Relaxed structures from a DFT study of these cases:
- an O vacancy with added N near the interface of amorphous HfO2 on amorphous In3GaZn2O8
- an O vacancy near the interface of amorphous HfO2 on amorphous In3GaZn2O8

They can include metastable forms and reference structures, such as a clean host or a free molecule. Learned potentials proposed many of the starting structures, and made any amorphous part.

A periodic cell (Ga10Hf40In30NO159Zn20, charge +4, net moment 1 μB), relaxed in r2SCAN:
260
Lattice="11 0 0 0 11 0 0 0 26.6804" pbc="T T T"
O 5.24 3.324 0.021
O 6.013 8.407 0.043
In 1.653 9.251 0.2
O 4.406 5.819 0.304
O 4.452 0.09 0.62
O 3.39 8.266 0.648
O 7.966 10.535 0.697
Ga 0.86 4.124 0.772
O 10.422 5.357 0.884
O 0.245 7.856 1.072
Zn 4.939 1.816 1.208
In 9.596 2.189 1.297
O 7.076 5.353 1.353
Zn 6.777 7.31 1.474
O 8.713 7.612 1.532
In 9.789 9.457 1.836
O 0.784 10.304 1.876
Zn 5.756 4.124 2.009
O 1.913 5.149 1.951
In 4.588 9.519 1.98
O 0.549 2.768 2.067
In 3.626 6.509 2.073
O 6.515 2.294 2.397
In 8.848 5.443 2.399
Ga 0.714 6.538 2.362
In 1.742 1.065 2.513
O 9.274 0.487 2.579
O 3.523 2.178 2.598
Zn 7.309 0.49 2.692
O 5.305 7.671 2.745
O 9.073 3.379 2.926
O 2.093 7.442 3.185
O 3.058 10.444 3.183
O 4.68 5.036 3.335
O 5.777 10.629 3.427
Zn 3.138 3.854 3.474
O 10.496 6.054 3.644
In 1.493 9.238 3.864
O 10.27 9.194 3.938
Zn 4.291 0.824 3.962
Zn 7.555 2.695 4.033
In 10.993 3.633 4.123
O 7.903 5.713 4.304
O 0.632 1.39 4.361
In 5.753 6.604 4.647
In 9.866 0.225 4.668
O 7.254 8.195 4.708
O 1.879 4.109 4.835
In 9.208 7.47 4.751
O 7.864 0.761 4.887
In 6.599 9.956 5.391
O 3.484 1.403 5.545
O 3.818 6.975 5.634
O 9.768 3.782 5.721
O 7.031 3.183 5.782
O 1.818 9.274 5.876
Ga 8.054 4.756 5.963
In 1.534 1.207 6.334
In 2.612 5.371 6.341
O 4.711 9.779 6.319
O 6.3 5.622 6.39
O 10.659 0.076 6.572
O 9.84 8.016 6.612
Ga 3.37 8.492 6.592
Ga 4.234 0.459 6.986
Zn 5.466 3.64 6.959
In 7.583 1.481 7.054
Zn 0.303 9.182 7.089
O 7.487 10.397 7.208
O 5.537 1.621 7.454
O 0.968 5.631 7.503
O 3.814 4.307 7.576
O 8.787 5.37 7.552
In 10.577 4.047 7.748
O 2.697 0.312 7.934
O 0.854 2.325 7.973
Ga 9.114 7.113 8.014
O 9.091 2.376 8.091
Zn 6.315 6.121 8.224
O 2.881 8.104 8.318
In 10.293 0.617 8.615
O 6.326 4.12 8.818
O 7.497 7.621 8.771
O 0.497 9.807 8.918
Zn 1.459 6.766 9.044
In 7.019 9.72 9.121
O 10.407 7.075 9.323
Zn 2.104 1.99 9.431
Zn 5.416 1.345 9.497
In 4.319 4.483 9.648
In 2.632 9.818 9.572
O 4.965 10.408 9.584
O 7.296 1.227 9.657
O 9.049 10.064 9.743
In 8.021 3.424 9.768
O 10.059 4.281 9.841
O 3.976 2.462 9.916
O 5.27 6.449 9.874
O 2.639 5.676 10.269
Ga 10.502 8.837 10.306
O 10.432 1.236 10.552
O 1.34 8.052 10.74
O 2.321 0.483 10.776
Ga 9.805 5.952 10.817
In 7.008 7.105 11.043
In 3.754 7.229 11.131
O 1.653 2.979 11.238
O 8.005 5.296 11.17
O 6.64 9.13 11.185
In 8.511 0.605 11.251
O 9.16 7.698 11.366
In 10.603 3.062 11.624
O 3.539 9.188 11.624
Ga 5.144 10.148 11.578
O 8.487 2.719 11.763
Zn 0.763 0.402 11.858
In 3.572 1.931 11.972
O 4.071 4.099 12.085
In 2.039 4.813 12.132
O 10.807 9.72 12.112
O 5.456 0.907 12.224
O 10.88 5.276 12.203
O 5.393 6.793 12.567
In 1.35 8.383 12.823
Zn 8.054 4.244 12.887
O 8.061 10.724 13.027
In 9.133 8.83 13.136
O 10.827 1.52 13.168
O 2.6 6.622 13.217
Ga 5.012 5.119 13.253
O 2.638 1.001 13.62
O 5.207 9.868 13.688
O 6.411 4.091 13.786
O 10.717 7.538 13.909
O 1.235 3.948 13.976
Zn 5.877 8.068 14.011
O 7.724 7.708 14.071
Hf 6.386 0.403 14.209
O 9.197 4.633 14.396
Hf 10.987 5.619 14.374
Zn 3.394 10.366 14.383
Zn 9.799 0.71 14.664
Hf 1.19 2.049 14.681
O 2.239 8.783 14.733
O 4.344 5.279 15
O 5.204 1.92 15.069
Hf 3.181 6.97 15.32
O 8.128 0.306 15.393
O 0.532 10.98 15.402
Zn 8.289 6.673 15.526
O 10.411 2.41 15.658
Hf 5.831 3.868 15.736
O 4.912 7.984 15.699
O 1.517 5.917 15.821
O 2.489 2.34 16.233
O 5.865 10.746 16.19
O 7.502 2.736 16.324
O 10.015 5.934 16.269
Hf 9.235 3.851 16.371
O 7.008 5.377 16.378
O 3.17 10.654 16.394
Hf 1.355 9.736 16.653
Hf 4.359 1.201 16.803
O 7.66 7.879 17.046
Hf 5.877 8.918 17.235
Hf 7.847 0.86 17.275
O 2.568 7.775 17.308
O 10.865 8.242 17.31
O 4.686 3.403 17.363
O 0.157 4.054 17.566
Hf 0.65 6.356 17.61
O 9.596 10.632 17.636
Hf 2.012 3.237 17.917
O 8.654 4.574 18.198
O 5.954 1.26 18.275
O 9.234 1.984 18.3
Hf 7.103 5.955 18.341
Hf 9.108 8.759 18.258
O 5.331 7.261 18.376
O 7.303 10.032 18.431
O 1.37 10.569 18.551
O 3.372 1.825 18.69
O 2.22 5.115 18.693
O 4.688 9.741 18.787
O 0.874 2.049 19.134
Hf 3.549 8.007 19.147
Hf 10.476 0.462 19.291
Hf 5.209 2.962 19.383
Hf 10.084 3.595 19.367
O 6.109 4.708 19.462
O 10.717 5.805 19.479
O 8.389 7.135 19.451
O 1.497 7.638 19.709
O 10.156 9.325 19.901
Hf 6.165 10.935 20.03
Hf 2.561 0.556 20.088
O 6.782 2.164 20.471
Hf 1.568 5.693 20.588
O 3.679 6.553 20.564
O 9.816 1.915 20.738
O 8.745 4.443 20.682
O 4.526 0.995 20.761
O 2.941 9.56 20.759
O 7.968 10.745 20.894
O 0.511 3.937 21.014
O 0.695 0.083 21.054
O 4.248 3.633 21.09
Hf 9.38 6.284 21.059
Hf 0.774 8.967 21.13
O 5.821 9.524 21.608
O 2.288 1.843 21.763
Hf 7.544 3.352 21.815
O 0.176 6.912 21.87
Hf 0.302 2.118 22.05
O 8.043 7.478 22.033
Hf 4.414 5.463 22.122
Hf 7.844 9.454 22.312
O 6.455 5.043 22.369
O 2.322 5.553 22.49
Hf 4.118 2.156 22.607
Hf 4.008 9.167 22.61
O 10.059 9.262 22.615
O 1.965 8.573 22.87
O 8.973 5.275 23.03
O 4.117 0.104 23.209
O 6.221 2.238 23.175
O 8.878 2.596 23.238
O 4.638 7.26 23.178
O 4.147 4.048 23.622
Hf 7.315 6.384 23.664
Hf 1.409 6.806 23.748
O 0.256 0.718 23.835
O 0.44 3.278 23.789
O 6.818 8.415 24.038
O 8.349 10.733 24.002
Hf 10.379 9.977 24.358
Hf 7.515 1.626 24.496
Hf 9.702 4.152 24.549
O 3.253 1.978 24.645
O 3.909 9.192 24.808
O 10.987 5.83 24.88
O 5.816 5.785 24.979
O 2.857 6.273 25.049
Hf 1.244 1.964 25.169
O 0.532 8.426 25.186
Hf 3.982 0.145 25.289
O 6.114 0.3 25.258
O 8.454 5.923 25.426
Hf 4.531 7.352 25.519
O 8.076 3.211 25.619
Hf 3.872 4.341 25.587
O 9.047 8.734 25.576
Hf 7.162 9.555 25.585
O 1.939 0.155 25.984
Zn 6.897 4.665 26.223
Hf 10.016 7.047 26.22
O 10.65 2.86 26.262
O 2.137 3.585 26.265
O 9.94 0.014 26.472
N 8.699 0.456 26.643

A periodic cell (Ga10Hf40In30NO159Zn20, charge -1), relaxed in r2SCAN:
260
Lattice="11 0 0 0 11 0 0 0 26.6804" pbc="T T T"
O 4.268 5.764 0.348
In 1.701 9.281 0.301
O 5.178 10.873 0.404
Zn 6.127 1.65 0.649
Ga 0.775 4.09 0.746
O 3.453 8.278 0.73
In 9.57 1.8 0.94
O 10.434 5.392 0.894
O 0.339 7.817 1.148
O 6.916 5.241 1.445
Zn 6.857 7.356 1.441
O 7.387 9.626 1.532
O 8.806 7.314 1.592
In 9.608 9.365 1.806
O 0.478 2.606 1.881
O 0.707 10.258 1.927
In 1.906 1.019 1.983
Zn 5.51 3.928 2.022
O 1.85 5.066 2.014
In 4.855 9.525 1.985
In 3.602 6.521 2.139
In 8.789 5.237 2.345
Ga 0.669 6.48 2.421
O 9.253 0.361 2.518
O 3.459 2.294 2.455
Zn 7.283 0.263 2.607
O 6.246 2.135 2.615
O 9.067 3.189 2.795
O 5.346 7.607 2.77
O 3.153 10.467 2.9
O 2.061 7.371 3.296
Zn 2.929 3.846 3.386
O 4.56 4.996 3.392
O 5.737 10.623 3.649
Zn 4.391 1.074 3.668
O 10.46 5.888 3.666
In 1.573 9.311 3.706
Zn 7.618 2.506 3.938
O 10.265 9.072 3.904
In 10.918 3.408 3.973
O 0.648 1.328 4.261
O 7.875 5.616 4.269
In 9.945 0.124 4.535
In 5.762 6.482 4.604
In 9.225 7.369 4.681
O 7.972 0.666 4.917
O 1.771 3.901 4.906
O 7.254 8.041 4.914
O 3.518 1.322 5.395
In 6.61 9.873 5.402
O 7.028 3.091 5.697
O 9.762 3.68 5.675
O 3.825 6.871 5.676
O 1.859 9.251 5.762
Ga 8.061 4.651 5.879
In 1.559 1.327 6.178
In 2.581 5.266 6.263
O 6.269 5.482 6.372
O 4.74 9.672 6.427
O 10.697 0.078 6.516
Ga 3.353 8.427 6.534
O 9.887 7.961 6.563
Ga 4.226 0.413 6.825
In 7.623 1.423 6.927
Zn 5.467 3.576 6.882
Zn 0.323 9.201 6.958
O 7.494 10.352 7.232
O 5.553 1.544 7.395
O 3.782 4.193 7.527
O 8.775 5.342 7.474
O 0.982 5.564 7.5
In 10.545 4.008 7.677
O 2.716 0.368 7.861
O 0.839 2.308 7.924
Ga 9.121 7.086 7.945
O 9.05 2.318 8.093
Zn 6.36 6.067 8.168
O 2.849 8.088 8.289
In 10.328 0.593 8.549
O 6.317 4.074 8.81
O 7.51 7.578 8.757
O 0.501 9.765 8.857
Zn 1.446 6.745 8.992
In 7.016 9.705 9.12
Zn 2.138 1.962 9.332
O 10.384 7.034 9.295
Zn 5.39 1.3 9.387
In 2.648 9.841 9.47
In 4.307 4.465 9.57
O 4.936 10.377 9.615
O 7.255 1.169 9.729
O 9.058 10.028 9.744
In 7.995 3.34 9.758
O 10.021 4.245 9.804
O 5.264 6.433 9.819
O 3.986 2.445 9.894
O 2.642 5.653 10.237
Ga 10.511 8.804 10.257
O 10.43 1.212 10.509
O 2.305 0.468 10.72
O 1.317 8.001 10.713
Ga 9.78 5.912 10.784
In 6.997 7.073 11.003
In 3.743 7.225 11.068
O 1.648 2.974 11.188
O 7.984 5.261 11.172
O 6.626 9.104 11.182
In 8.538 0.559 11.258
O 9.146 7.663 11.345
In 10.599 3.04 11.588
O 3.515 9.166 11.622
Ga 5.127 10.137 11.582
Zn 0.764 0.391 11.837
O 8.485 2.689 11.772
In 3.551 1.928 11.929
O 4.051 4.083 12.09
In 2.023 4.803 12.11
O 10.805 9.699 12.077
O 10.857 5.245 12.179
O 5.418 0.898 12.251
O 5.37 6.781 12.533
In 1.351 8.36 12.785
Zn 8.045 4.217 12.905
O 10.811 1.509 13.146
In 9.13 8.798 13.11
O 8.076 10.703 13.057
O 2.561 6.592 13.209
Ga 4.975 5.119 13.259
O 2.596 0.994 13.56
O 5.205 9.859 13.685
O 6.39 4.114 13.8
O 10.711 7.517 13.88
O 1.222 3.932 13.959
Zn 5.862 8.049 13.989
O 7.715 7.699 14.07
Hf 6.353 0.434 14.224
Zn 3.376 10.376 14.336
O 9.199 4.601 14.411
Hf 10.977 5.602 14.382
Zn 9.771 0.716 14.672
Hf 1.175 2.035 14.688
O 2.238 8.781 14.679
O 4.305 5.306 14.997
O 5.192 1.942 15.098
Hf 3.129 6.999 15.348
O 8.07 0.466 15.403
O 0.473 10.943 15.379
Zn 8.283 6.719 15.571
O 10.425 2.429 15.656
O 4.892 7.983 15.678
Hf 5.804 3.913 15.775
O 1.486 5.917 15.842
O 2.453 2.378 16.225
O 5.85 10.776 16.183
O 9.998 5.966 16.255
O 3.112 10.731 16.287
O 7.472 2.829 16.379
Hf 9.257 3.87 16.43
O 6.924 5.477 16.38
Hf 1.363 9.745 16.672
Hf 4.335 1.214 16.857
O 7.64 7.963 17.043
Hf 5.808 8.95 17.206
Hf 7.786 0.942 17.327
O 4.631 3.424 17.345
O 2.498 7.842 17.285
O 10.798 8.306 17.374
O 0.146 4.126 17.585
Hf 0.651 6.436 17.667
O 9.475 10.704 17.659
Hf 2.033 3.334 17.909
O 9.251 2.108 18.217
O 8.623 4.67 18.205
O 5.942 1.297 18.319
Hf 7.074 6.039 18.347
Hf 9.039 8.826 18.335
O 5.305 7.409 18.436
O 4.489 9.923 18.525
O 7.223 10.044 18.525
O 1.295 10.683 18.47
O 3.363 1.889 18.682
O 2.192 5.199 18.722
O 0.905 2.153 19.113
Hf 10.496 0.583 19.216
O 5.96 4.839 19.328
Hf 10.052 3.698 19.426
Hf 3.6 8.166 19.379
Hf 5.233 3.02 19.453
O 10.681 5.887 19.497
O 8.345 7.208 19.484
O 1.486 7.731 19.735
O 10.011 9.499 19.997
Hf 5.902 10.717 20.044
Hf 2.504 0.695 20.11
O 6.842 2.49 20.487
Hf 1.524 5.789 20.647
O 4.527 1.062 20.735
O 9.826 1.95 20.666
O 8.715 4.528 20.717
O 3.618 6.604 20.675
O 2.717 9.722 20.736
O 5.086 9.061 20.915
O 0.632 0.197 21.004
O 0.476 4.002 21.034
O 4.277 3.711 21.148
Hf 9.292 6.368 21.147
Hf 0.703 9.085 21.195
O 7.337 10.687 21.39
O 2.291 1.943 21.728
O 0.105 6.986 21.874
Hf 7.494 3.52 21.995
Hf 0.285 2.147 22.089
O 8.011 7.632 22.073
Hf 4.383 5.507 22.245
O 6.399 5.226 22.372
O 2.245 5.634 22.542
Hf 3.906 9.137 22.601
Hf 4.149 2.172 22.67
Hf 8.224 9.537 22.655
O 1.969 8.555 22.818
O 10.248 9.383 22.794
O 4.125 0.049 23.112
O 8.845 5.409 23.07
O 6.197 2.367 23.205
O 8.999 2.617 23.174
O 4.834 7.373 23.266
O 0.62 0.683 23.728
O 4.052 4.064 23.657
O 0.49 3.267 23.799
Hf 7.215 6.627 23.792
Hf 1.345 6.872 23.842
O 7.274 8.685 24.245
O 8.676 10.928 24.199
Hf 9.755 4.2 24.489
Hf 7.593 1.661 24.586
O 3.274 1.889 24.62
Hf 10.53 10.245 24.701
O 6.139 0.199 24.823
O 3.758 9.185 24.837
O 10.895 5.932 24.897
O 5.723 5.79 25.009
O 2.797 6.286 25.038
Hf 4.13 0.108 25.26
Hf 1.184 1.91 25.279
O 7.98 3.577 25.272
O 0.591 8.504 25.26
O 8.345 6.317 25.499
Hf 3.87 4.295 25.648
Hf 4.467 7.38 25.624
O 10.568 3.128 26.146
Hf 7.226 9.919 26.121
O 10.877 0.557 26.199
O 9.263 9.168 26.233
O 2.132 3.549 26.29
Zn 6.879 4.791 26.266
Hf 9.982 7.117 26.363
O 2.408 0.306 26.5
O 6.058 8.232 26.545
N 7.847 1.058 26.617
O 5.276 3.273 26.671

A periodic cell (Ga10Hf40In30NO159Zn20, charge -1), relaxed in r2SCAN:
260
Lattice="11 0 0 0 11 0 0 0 26.6804" pbc="T T T"
In 1.707 9.267 0.309
O 4.269 5.742 0.353
O 5.18 10.849 0.417
Zn 6.125 1.628 0.657
O 3.456 8.259 0.742
Ga 0.78 4.068 0.75
In 9.575 1.778 0.94
O 10.445 5.375 0.902
O 0.348 7.796 1.153
Zn 6.868 7.349 1.45
O 6.912 5.227 1.452
O 7.404 9.595 1.537
O 8.819 7.293 1.611
In 9.631 9.343 1.816
O 0.477 2.589 1.887
In 1.901 0.995 2.022
Zn 5.503 3.915 2.02
O 1.851 5.033 2.038
In 4.852 9.506 1.999
O 0.729 10.226 1.955
In 3.606 6.498 2.141
In 8.791 5.218 2.34
O 3.455 2.282 2.448
Ga 0.674 6.459 2.426
O 9.27 0.338 2.526
Zn 7.301 0.228 2.607
O 6.23 2.111 2.627
O 9.062 3.169 2.794
O 5.349 7.587 2.783
O 3.165 10.448 2.94
O 2.07 7.338 3.311
Zn 2.928 3.821 3.406
O 4.554 4.975 3.407
Zn 4.439 1.084 3.646
O 10.474 5.852 3.674
O 5.759 10.598 3.655
In 1.605 9.276 3.753
Zn 7.623 2.468 3.933
O 10.293 9.051 3.921
In 10.914 3.405 3.964
O 0.665 1.32 4.251
O 7.886 5.604 4.261
In 9.972 0.108 4.546
In 5.769 6.461 4.607
In 9.236 7.348 4.683
O 7.996 0.64 4.923
O 7.261 8.014 4.938
O 1.781 3.821 4.958
O 3.559 1.344 5.369
In 6.627 9.852 5.414
O 7.044 3.06 5.688
O 9.773 3.67 5.678
O 3.85 6.838 5.744
O 1.888 9.146 5.822
Ga 8.066 4.627 5.863
In 1.595 1.454 6.154
In 2.598 5.229 6.285
O 6.269 5.431 6.356
O 4.75 9.661 6.444
O 10.745 0.099 6.524
O 9.889 7.978 6.557
Ga 3.398 8.389 6.612
Ga 4.24 0.415 6.794
In 7.644 1.407 6.93
Zn 5.474 3.541 6.873
Zn 0.322 9.215 6.959
O 7.514 10.338 7.238
O 5.573 1.52 7.396
O 8.765 5.363 7.45
O 3.785 4.136 7.54
O 0.979 5.578 7.481
In 10.528 4.024 7.686
O 2.717 0.416 7.809
O 0.85 2.352 7.927
Ga 9.108 7.112 7.933
O 9.061 2.309 8.101
Zn 6.443 6.022 8.142
O 2.968 8.081 8.435
In 10.363 0.598 8.556
O 7.51 7.59 8.749
O 6.348 4.026 8.797
O 0.542 9.748 8.871
Zn 1.376 6.702 9.011
In 7.04 9.717 9.135
O 10.358 7.033 9.284
Zn 5.406 1.293 9.392
Zn 2.115 2.063 9.369
In 2.662 9.977 9.414
In 4.354 4.433 9.58
O 4.91 10.379 9.614
O 7.269 1.124 9.742
O 9.094 10.027 9.745
In 8.014 3.316 9.776
O 10.017 4.251 9.806
O 5.326 6.383 9.752
O 4 2.43 9.906
O 2.676 5.637 10.187
Ga 10.524 8.788 10.275
O 10.451 1.233 10.512
In 3.735 7.375 10.633
O 2.291 0.523 10.722
O 1.27 7.877 10.746
Ga 9.768 5.917 10.793
In 6.977 7.066 11.041
O 1.652 3.018 11.175
O 7.974 5.259 11.175
O 6.582 9.091 11.154
In 8.577 0.555 11.273
O 9.132 7.667 11.346
In 10.614 3.056 11.633
O 3.464 9.153 11.586
Ga 5.092 10.128 11.593
O 8.495 2.686 11.785
Zn 0.767 0.381 11.856
In 3.553 1.945 11.949
O 4.048 4.086 12.081
In 2.041 4.854 12.079
O 10.828 9.682 12.069
O 5.408 0.891 12.246
O 10.859 5.251 12.171
O 5.247 6.817 12.459
In 1.372 8.334 12.792
Zn 8.083 4.236 12.921
O 8.059 10.669 13.041
In 9.127 8.782 13.123
O 10.794 1.488 13.155
Ga 4.979 5.155 13.218
O 2.257 6.477 13.436
O 2.585 0.979 13.555
O 5.179 9.847 13.662
O 6.4 4.156 13.765
O 1.21 3.889 13.928
O 10.684 7.555 13.924
O 7.668 7.65 14.012
Zn 5.808 8.019 13.955
Hf 6.348 0.413 14.214
O 9.262 4.62 14.399
Hf 0.07 5.638 14.387
Zn 3.368 10.37 14.358
Zn 9.775 0.702 14.702
Hf 1.173 2.03 14.691
O 2.252 8.77 14.697
O 4.322 5.314 14.97
O 5.207 1.943 15.069
O 8.063 0.438 15.396
Hf 3.108 6.963 15.384
O 0.471 10.925 15.381
Zn 8.302 6.718 15.532
O 10.426 2.41 15.675
Hf 5.824 3.915 15.739
O 4.879 7.973 15.669
O 1.518 5.828 15.946
O 2.46 2.393 16.218
O 5.827 10.765 16.162
O 7.495 2.824 16.346
O 10.024 5.979 16.254
O 3.102 10.748 16.3
Hf 9.273 3.888 16.409
O 6.952 5.467 16.36
Hf 1.363 9.737 16.675
Hf 4.339 1.235 16.838
O 7.641 7.958 17.021
Hf 5.801 8.937 17.19
Hf 7.789 0.943 17.32
O 4.67 3.418 17.321
O 2.494 7.836 17.306
O 10.798 8.305 17.385
O 0.121 4.108 17.606
Hf 0.636 6.436 17.702
O 9.475 10.696 17.654
Hf 2.006 3.33 17.907
O 9.231 2.085 18.245
O 8.619 4.656 18.198
O 5.942 1.29 18.305
Hf 7.078 6.027 18.33
Hf 9.029 8.82 18.327
O 5.303 7.394 18.423
O 4.489 9.9 18.526
O 7.218 10.037 18.512
O 1.292 10.672 18.476
O 3.362 1.901 18.675
O 2.186 5.171 18.754
O 0.896 2.136 19.117
Hf 10.486 0.565 19.225
O 5.964 4.834 19.323
Hf 5.234 3.016 19.441
Hf 10.034 3.678 19.433
Hf 3.598 8.148 19.374
O 10.671 5.867 19.515
O 8.343 7.197 19.476
O 1.475 7.707 19.739
O 10.005 9.487 19.996
Hf 5.899 10.7 20.036
Hf 2.502 0.683 20.096
O 6.834 2.474 20.486
O 4.522 1.042 20.727
O 9.821 1.931 20.681
O 8.7 4.517 20.721
Hf 1.517 5.767 20.663
O 3.615 6.594 20.684
O 2.714 9.705 20.731
O 5.087 9.045 20.916
O 0.634 0.181 21.008
O 0.465 3.982 21.047
O 4.285 3.695 21.15
Hf 9.284 6.356 21.149
Hf 0.701 9.07 21.194
O 7.333 10.668 21.387
O 2.293 1.927 21.724
O 0.099 6.969 21.886
Hf 7.487 3.498 21.996
Hf 0.289 2.129 22.091
O 8.004 7.619 22.075
Hf 4.384 5.489 22.244
O 6.399 5.208 22.38
O 2.246 5.614 22.553
Hf 3.906 9.12 22.597
Hf 4.148 2.152 22.666
Hf 8.221 9.524 22.657
O 1.968 8.539 22.819
O 10.244 9.371 22.797
O 4.128 0.031 23.115
O 8.847 5.396 23.079
O 6.196 2.346 23.213
O 8.991 2.601 23.182
O 4.834 7.357 23.273
O 0.625 0.661 23.737
O 4.053 4.044 23.658
O 0.49 3.243 23.806
Hf 7.217 6.61 23.797
Hf 1.346 6.857 23.847
O 8.675 10.912 24.209
O 7.277 8.669 24.253
Hf 9.757 4.18 24.491
Hf 7.592 1.647 24.596
O 3.276 1.869 24.624
Hf 10.531 10.226 24.704
O 6.14 0.181 24.836
O 3.756 9.167 24.844
O 10.897 5.914 24.902
O 5.724 5.772 25.014
O 2.798 6.269 25.047
Hf 4.131 0.088 25.266
Hf 1.188 1.887 25.288
O 7.986 3.559 25.288
O 0.594 8.485 25.266
O 8.345 6.303 25.512
Hf 3.873 4.275 25.648
Hf 4.468 7.363 25.627
Hf 7.232 9.897 26.127
O 10.882 0.532 26.209
O 10.571 3.107 26.153
O 9.269 9.147 26.24
O 2.135 3.535 26.292
Zn 6.882 4.778 26.272
Hf 9.989 7.098 26.365
O 2.414 0.288 26.513
N 7.847 1.036 26.63
O 6.059 8.212 26.553
O 5.278 3.254 26.677
